Relaxed structures: I4/mcm W2B(101) on Fm-3m Cu(111)

4 cells of W2B(101) on 14 of Cu(111), with [1-3-1] along [11-2]; the film is strained by −0.7% and −3.9% in the plane and +1.9% along its normal. The learned potential PET-MAD placed the film on the substrate, for up to three pairs of terminations. DFT then relaxed up to 6 Å on each side of the interface, with the rest of the substrate held and the rest of the film rigid, and the same atoms of each slab alone.

The interface (28 B, 84 Cu and 56 W atoms), relaxed in r2SCAN+rVV10:
168
Lattice="-7.5718 -4.3716 0 2.5239 -8.7432 0 0 0 38.4" pbc="T T F"
Cu -5.047 -10.205 7.417
Cu -2.523 -10.205 7.417
Cu -6.309 -8.019 7.417
Cu -3.785 -8.019 7.417
Cu -1.261 -8.019 7.417
Cu 1.262 -8.019 7.417
Cu -5.047 -5.834 7.417
Cu -2.523 -5.834 7.417
Cu 0.001 -5.834 7.417
Cu -6.309 -3.648 7.417
Cu -3.785 -3.648 7.417
Cu -1.261 -3.648 7.417
Cu -2.523 -1.462 7.417
Cu 0.001 -1.462 7.417
Cu -5.048 -11.663 9.445
Cu -3.786 -9.477 9.445
Cu -1.262 -9.477 9.445
Cu -5.048 -7.291 9.445
Cu -2.524 -7.291 9.445
Cu 0 -7.291 9.445
Cu -6.31 -5.106 9.445
Cu -3.786 -5.105 9.445
Cu -1.262 -5.105 9.445
Cu 1.262 -5.106 9.445
Cu -5.048 -2.92 9.445
Cu -2.524 -2.92 9.445
Cu 0 -2.92 9.445
Cu -1.262 -0.734 9.445
Cu -3.781 -10.927 11.477
Cu -5.043 -8.741 11.477
Cu -2.519 -8.741 11.477
Cu 0.005 -8.741 11.477
Cu -6.305 -6.555 11.477
Cu -3.781 -6.555 11.477
Cu -1.257 -6.555 11.477
Cu 1.267 -6.555 11.477
Cu -7.567 -4.369 11.477
Cu -5.043 -4.369 11.477
Cu -2.519 -4.369 11.477
Cu 0.005 -4.369 11.477
Cu -3.781 -2.184 11.477
Cu -1.257 -2.184 11.477
Cu -3.78 -12.374 13.53
Cu -5.055 -10.218 13.514
Cu -2.518 -10.198 13.519
Cu -6.302 -8.007 13.532
Cu -3.788 -8.025 13.532
Cu -1.248 -8.001 13.517
Cu -5.027 -5.843 13.525
Cu -2.535 -5.836 13.51
Cu 0.014 -5.838 13.526
Cu -1.256 -3.653 13.522
Cu -2.502 -1.478 13.515
Cu -0.005 -1.452 13.516
Cu 1.26 -8.024 13.57
Cu -3.79 -3.647 13.558
Cu -3.839 -9.5 15.534
Cu -1.183 -9.466 15.482
Cu -6.283 -5.113 15.486
Cu -1.295 -5.139 15.506
Cu -0.006 -2.882 15.548
Cu -5.033 -11.644 15.623
Cu -2.52 -11.598 15.614
Cu -5.007 -7.281 15.642
Cu -2.527 -7.282 15.552
Cu -3.758 -5.113 15.608
Cu 1.3 -5.079 15.553
Cu -2.483 -2.928 15.611
Cu -1.273 -0.746 15.618
Cu 0.014 -7.25 15.659
Cu -2.513 -8.873 17.329
Cu -0.076 -4.429 17.375
Cu -7.509 -4.418 17.488
Cu -5.088 -4.383 17.483
Cu -6.346 -6.593 17.6
Cu -3.685 -2.128 17.621
Cu -0.013 -8.667 17.731
Cu -1.409 -6.606 17.715
Cu 1.314 -6.421 17.731
Cu -2.453 -4.325 17.68
Cu -4.957 -8.644 17.828
Cu -3.725 -10.966 18.007
Cu -3.91 -6.271 18.444
Cu -1.147 -2.019 18.381
W -2.723 -8.274 19.65
W 1.649 -8.135 19.701
W 0.436 -3.85 19.653
W -4.045 -3.721 19.661
B -4.964 -7.6 19.869
B -0.589 -7.572 19.864
B -3.716 -11.964 20.024
W -6.176 -5.496 20.012
B -1.805 -3.271 20
W -0.493 -9.883 20.132
W -1.745 -5.547 20.087
W -4.908 -9.921 20.167
W -2.659 -10.53 21.43
W -3.929 -6.155 21.356
W 0.476 -6.182 21.391
W -0.756 -1.785 21.371
B -3.858 -8.498 21.683
B 0.566 -8.522 21.729
B -5.146 -4.139 21.663
B -0.728 -4.126 21.652
W -4.795 -12.32 22.049
W -6.06 -7.94 21.987
W -1.64 -7.941 22.017
W -2.915 -3.581 22.016
W -4.828 -9.976 23.247
W -0.408 -9.989 23.247
W -6.08 -5.615 23.232
W -1.669 -5.608 23.238
B 0.535 -5.059 23.549
B -2.618 -9.432 23.571
B -3.879 -5.07 23.559
B -0.727 -0.697 23.559
W -3.786 -7.387 23.808
W 0.633 -7.385 23.834
W -5.043 -3.031 23.833
W -0.626 -3.024 23.806
W -4.7 -12.401 25.096
W -5.962 -8.029 25.096
W -1.545 -8.029 25.096
W -2.807 -3.658 25.096
B -1.435 -10.37 25.384
B -2.697 -5.998 25.384
B 1.72 -5.998 25.384
B 0.458 -1.627 25.384
W -3.652 -9.809 25.677
W -4.914 -5.437 25.677
W -0.497 -5.437 25.677
W -1.759 -1.065 25.677
W -3.696 -7.474 26.921
W 0.721 -7.474 26.921
W -4.958 -3.102 26.921
W -0.541 -3.102 26.921
B -4.653 -11.293 27.249
B -5.915 -6.921 27.249
B -1.498 -6.921 27.249
B -2.76 -2.55 27.249
W -5.822 -9.264 27.498
W -1.405 -9.264 27.498
W -7.084 -4.892 27.498
W -2.667 -4.892 27.498
W -3.577 -9.869 28.764
W -4.839 -5.498 28.764
W -0.422 -5.498 28.764
W -1.684 -1.126 28.764
B -3.495 -12.213 28.965
B -4.757 -7.841 28.965
B -0.34 -7.841 28.965
B -1.602 -3.47 28.965
W -2.548 -7.254 29.425
W 1.869 -7.254 29.425
W -3.81 -2.882 29.425
W 0.607 -2.882 29.425
W -5.71 -9.26 30.604
W -1.293 -9.26 30.604
W -6.972 -4.888 30.604
W -2.555 -4.888 30.604
B -3.516 -8.756 30.949
B 0.901 -8.756 30.949
B -4.777 -4.385 30.949
B -0.361 -4.385 30.949
W -3.359 -11.024 31.022
W -4.621 -6.652 31.022
W -0.204 -6.652 31.022
W -1.466 -2.281 31.022

The strained slab of I4/mcm W2B(101) alone (28 B and 56 W atoms), relaxed in r2SCAN+rVV10:
84
Lattice="-7.5718 -4.3716 0 2.5239 -8.7432 0 0 0 25.6" pbc="T T F"
B -3.801 -11.868 7.241
W -2.778 -8.111 7.16
W 1.639 -8.111 7.16
B -5.063 -7.496 7.241
B -0.646 -7.497 7.241
W -4.04 -3.739 7.16
W 0.377 -3.739 7.16
B -1.908 -3.125 7.241
W -4.889 -9.809 7.586
W -0.473 -9.809 7.586
W -6.151 -5.437 7.586
W -1.735 -5.437 7.586
W -2.658 -10.535 8.763
W -3.92 -6.163 8.763
W 0.497 -6.163 8.763
W -0.765 -1.792 8.763
B -3.824 -8.515 9.193
B 0.593 -8.515 9.193
B -5.086 -4.143 9.193
B -0.669 -4.144 9.193
W -4.787 -12.282 9.417
W -6.049 -7.91 9.417
W -1.632 -7.91 9.417
W -2.894 -3.538 9.417
W -4.853 -9.955 10.67
W -0.436 -9.955 10.67
W -6.114 -5.583 10.67
W -1.698 -5.583 10.67
B -2.657 -9.378 10.929
B -3.919 -5.007 10.929
B 0.498 -5.007 10.929
B -0.764 -0.635 10.929
W -3.794 -7.335 11.24
W 0.623 -7.335 11.24
W -5.056 -2.964 11.24
W -0.639 -2.964 11.24
W -4.713 -12.365 12.513
W -5.975 -7.994 12.513
W -1.558 -7.994 12.513
W -2.82 -3.622 12.513
B -1.448 -10.334 12.8
B -2.71 -5.962 12.8
B 1.706 -5.962 12.8
B 0.444 -1.591 12.8
W -3.665 -9.773 13.094
W -4.927 -5.401 13.094
W -0.51 -5.401 13.094
W -1.772 -1.03 13.094
W -3.709 -7.438 14.338
W 0.708 -7.438 14.338
W -4.971 -3.067 14.338
W -0.554 -3.066 14.338
B -4.666 -11.257 14.665
B -5.928 -6.885 14.665
B -1.511 -6.885 14.665
B -2.773 -2.514 14.665
W -5.835 -9.228 14.915
W -1.418 -9.228 14.915
W -7.097 -4.856 14.915
W -2.68 -4.856 14.915
W -3.59 -9.833 16.18
W -4.852 -5.462 16.18
W -0.435 -5.462 16.18
W -1.697 -1.09 16.18
B -3.508 -12.177 16.381
B -4.77 -7.805 16.381
B -0.353 -7.805 16.381
B -1.615 -3.434 16.381
W -2.561 -7.218 16.842
W 1.856 -7.218 16.842
W -3.823 -2.846 16.842
W 0.594 -2.846 16.842
W -5.723 -9.224 18.021
W -1.306 -9.224 18.021
W -6.985 -4.852 18.021
W -2.568 -4.853 18.021
W -3.372 -10.988 18.439
B -3.529 -8.72 18.366
B 0.888 -8.72 18.366
W -4.634 -6.616 18.439
W -0.217 -6.616 18.439
B -4.791 -4.349 18.366
B -0.374 -4.349 18.366
W -1.479 -2.245 18.439
